Relaxed crystal structures

BaAgP (P-6m2), relaxed in r2SCAN:
{"group": "P-6m2", "cell": {"a": 4.464, "c": 4.556}, "sites": [["Ba", "1a", 0, 0, 0], ["Ag", "1d", "1/3", "2/3", 0.5], ["P", "1f", "2/3", "1/3", 0.5]]}

AgAuP3 (C2/m), relaxed in r2SCAN:
{"group": "C2/m", "cell": {"a": 6.097, "b": 14.486, "c": 4.67, "beta": 110.52}, "sites": [["Au", "4f", 0.25, 0.25, 0.5], ["Ag", "4g", 0.5, 0.1035, 0], ["P", "8j", 0.1728, 0.1204, 0.1817], ["P", "4i", 0.1781, 0, 0.476]]}

Ag3AuP6 (P-1), relaxed in r2SCAN:
{"group": "P-1", "cell": {"a": 6.029, "b": 7.986, "c": 4.682, "alpha": 83.95, "beta": 109.86, "gamma": 113.27}, "sites": [["Au", "1h", 0.5, 0.5, 0.5], ["Ag", "1g", 0, 0.5, 0.5], ["Ag", "2i", 0.595, 0.2033, -0.0144], ["P", "2i", 0.2924, 0.2387, 0.1849], ["P", "2i", 0.0493, 0.7608, 0.1804], ["P", "2i", 0.1803, 0.0028, 0.4741]]}
